Relaxed point defects in Er4Mg3Si2 (P2/m)

Each is one defect in a periodic cell, named by the atoms that it adds and removes. Nearby atoms may have rearranged, and its site needn't be the most stable one. Unless it was free, the lattice is the bulk crystal's, which may come from another functional.

One interstitial N atom (Er32Mg24NSi16), relaxed in r2SCAN with the lattice free:
73
Lattice="-4.9612 0 14.3284 2.31 8.3278 14.3019 -2.31 8.3277 -14.3019" pbc="T T T"
Er -3.634 8.327 -8.522
Mg -1.16 6.243 -7.162
Mg -1.16 10.41 -7.162
Er -2.382 8.327 -5.219
Mg -2.166 4.222 -2.025
Mg -2.166 12.432 -2.025
Er -2.422 8.327 -1.934
Er -6.119 8.327 -1.422
Si -0.865 2.102 -0.849
Si -0.833 6.288 -0.802
Si -0.833 10.366 -0.802
Si -0.865 14.552 -0.849
Er -3.64 6.166 0.002
Er -3.64 10.488 0.002
Er -1.167 4.17 1.378
Er -1.162 8.327 1.426
Er -1.167 12.483 1.378
Er -4.859 8.327 1.938
Mg -2.897 2.179 3.487
Mg -2.871 6.176 3.486
Mg -2.871 10.478 3.486
Mg -2.897 14.475 3.487
Mg 0.342 2.064 3.562
Mg 0.377 6.199 3.597
Mg 0.377 10.455 3.597
Mg 0.342 14.59 3.562
Er -4.891 4.184 5.181
Er -4.899 8.327 5.223
Er -4.891 12.469 5.181
Er -1.263 4.16 5.822
Er -1.303 8.327 5.769
Er -1.263 12.493 5.822
Si -3.334 2.095 6.304
Si -3.325 6.239 6.312
Si -3.325 10.415 6.312
Si -3.334 14.559 6.304
Mg 1.15 6.201 7.14
Mg 1.15 10.452 7.14
Si -1.646 2.087 7.994
Si -1.637 6.231 8.002
Si -1.637 10.422 8.002
Si -1.646 14.566 7.994
Er -3.708 4.166 8.483
Er -3.647 8.327 8.526
Er -3.708 12.488 8.483
Er -0.053 8.327 9.048
Er -0.08 4.141 9.125
Er -0.08 12.512 9.125
Mg -5.348 2.127 10.709
Mg -5.313 6.262 10.743
Mg -5.313 10.391 10.743
Mg -5.348 14.526 10.709
Mg -2.1 2.15 10.82
Mg -2.074 6.147 10.819
Mg -2.074 10.506 10.819
Mg -2.1 14.504 10.82
Er -0.13 8.327 12.355
Er -3.804 4.156 12.927
Er -3.804 12.498 12.927
Er -3.636 8.327 13.023
Er -1.33 6.068 14.304
N -1.33 8.327 14.304
Er -1.33 10.586 14.304
Si -4.137 2.038 15.108
Si -4.137 14.615 15.108
Si -4.106 6.224 15.155
Si -4.106 10.43 15.155
Er 0.975 8.327 15.585
Mg -2.805 4.104 16.331
Er -2.531 8.327 16.252
Mg -2.805 12.55 16.331
Er -2.608 8.327 19.56
Er -1.358 8.327 22.839
